Relaxed structures from a DFT study of CHCCHCO adsorbed on Co(0001)

They can include metastable forms and reference structures, such as a clean host or a free molecule. Learned potentials proposed many of the starting structures, and made any amorphous part.

A slab (C4Co64H2O, net moment 102.2 μB), relaxed in rev-vdW-DF2 with the first 32 atoms held:
71
Lattice="9.913 0 0 -4.9565 8.5849 0 0 0 22.5" pbc="T T F"
Co 0 1.431 6
Co 2.478 1.431 6
Co 4.957 1.431 6
Co 7.435 1.431 6
Co -1.239 3.577 6
Co 1.239 3.577 6
Co 3.717 3.577 6
Co 6.196 3.577 6
Co -2.478 5.723 6
Co 0 5.723 6
Co 2.478 5.723 6
Co 4.957 5.723 6
Co -3.717 7.87 6
Co -1.239 7.87 6
Co 1.239 7.87 6
Co 3.717 7.87 6
Co 1.239 0.715 8.001
Co 3.717 0.715 8.001
Co 6.196 0.715 8.001
Co 8.674 0.715 8.001
Co 0 2.862 8.001
Co 2.478 2.862 8.001
Co 4.957 2.862 8.001
Co 7.435 2.862 8.001
Co -1.239 5.008 8.001
Co 1.239 5.008 8.001
Co 3.717 5.008 8.001
Co 6.196 5.008 8.001
Co -2.478 7.154 8.001
Co 0 7.154 8.001
Co 2.478 7.154 8.001
Co 4.957 7.154 8.001
Co 0 1.44 10.026
Co 2.481 1.431 10.03
Co 4.961 1.432 10.03
Co 7.439 1.426 10.044
Co 1.238 3.579 10.033
Co 3.718 3.576 10.035
Co 6.206 3.564 10.029
Co -2.464 5.714 10.038
Co -0.006 5.718 10.038
Co 2.481 5.723 10.037
Co 4.964 5.718 10.026
Co -3.715 7.869 10.027
Co -1.24 7.871 10.027
Co 3.713 7.85 10.034
Co -1.238 3.579 10.072
Co 1.247 7.874 10.052
Co 6.188 5.004 11.948
Co 1.256 0.72 11.968
Co 3.718 0.721 11.967
Co 6.138 0.693 12.046
Co 8.782 0.658 11.992
Co 0.022 2.842 12.048
Co 2.471 2.86 11.972
Co 4.936 2.868 11.961
Co 7.404 2.855 12.036
Co 1.264 5.02 11.963
Co 3.722 5.012 11.968
Co -1.214 5.058 12.048
Co 4.988 7.129 11.97
Co -2.482 7.165 11.96
Co -0.014 7.168 11.955
Co 2.473 7.168 12.035
C 7.647 1.343 13.392
C -1.089 3.435 13.544
C 2.501 8.556 13.452
O -0.868 4.637 13.962
C 7.803 2.578 14.078
H 2.547 8.003 14.402
H 7.157 2.908 14.9

A slab (C4Co64H2O, net moment 102.2 μB), relaxed in rev-vdW-DF2 with the first 32 atoms held:
71
Lattice="9.913 0 0 -4.9565 8.5849 0 0 0 22.5" pbc="T T F"
Co 0 1.431 6
Co 2.478 1.431 6
Co 4.957 1.431 6
Co 7.435 1.431 6
Co -1.239 3.577 6
Co 1.239 3.577 6
Co 3.717 3.577 6
Co 6.196 3.577 6
Co -2.478 5.723 6
Co 0 5.723 6
Co 2.478 5.723 6
Co 4.957 5.723 6
Co -3.717 7.87 6
Co -1.239 7.87 6
Co 1.239 7.87 6
Co 3.717 7.87 6
Co 1.239 0.715 8.001
Co 3.717 0.715 8.001
Co 6.196 0.715 8.001
Co 8.674 0.715 8.001
Co 0 2.862 8.001
Co 2.478 2.862 8.001
Co 4.957 2.862 8.001
Co 7.435 2.862 8.001
Co -1.239 5.008 8.001
Co 1.239 5.008 8.001
Co 3.717 5.008 8.001
Co 6.196 5.008 8.001
Co -2.478 7.154 8.001
Co 0 7.154 8.001
Co 2.478 7.154 8.001
Co 4.957 7.154 8.001
Co 0.001 1.43 10.029
Co 2.481 1.431 10.029
Co 4.959 1.425 10.044
Co 7.433 1.438 10.027
Co -1.242 3.578 10.033
Co 1.239 3.576 10.035
Co 3.727 3.563 10.03
Co -2.485 5.717 10.038
Co 0.001 5.722 10.036
Co 2.484 5.717 10.026
Co 4.969 5.713 10.037
Co 1.233 7.849 10.035
Co -3.72 7.87 10.026
Co 3.718 7.868 10.027
Co 6.195 3.579 10.073
Co -1.233 7.873 10.051
Co 3.707 5.003 11.947
Co 1.237 0.72 11.967
Co 3.656 0.692 12.043
Co 6.298 0.657 11.994
Co 8.688 0.719 11.968
Co 7.454 2.84 12.048
Co -0.01 2.858 11.972
Co 2.456 2.867 11.96
Co 4.925 2.853 12.038
Co -1.216 5.018 11.962
Co 1.242 5.011 11.968
Co 6.219 5.057 12.05
Co 2.507 7.128 11.969
Co -2.495 7.167 11.955
Co -0.008 7.165 12.034
Co 4.95 7.164 11.959
C 5.159 1.339 13.395
C 6.341 3.427 13.545
C 0.009 8.553 13.452
O 6.565 4.63 13.961
C 5.319 2.572 14.081
H 0.047 7.996 14.399
H 4.676 2.905 14.904
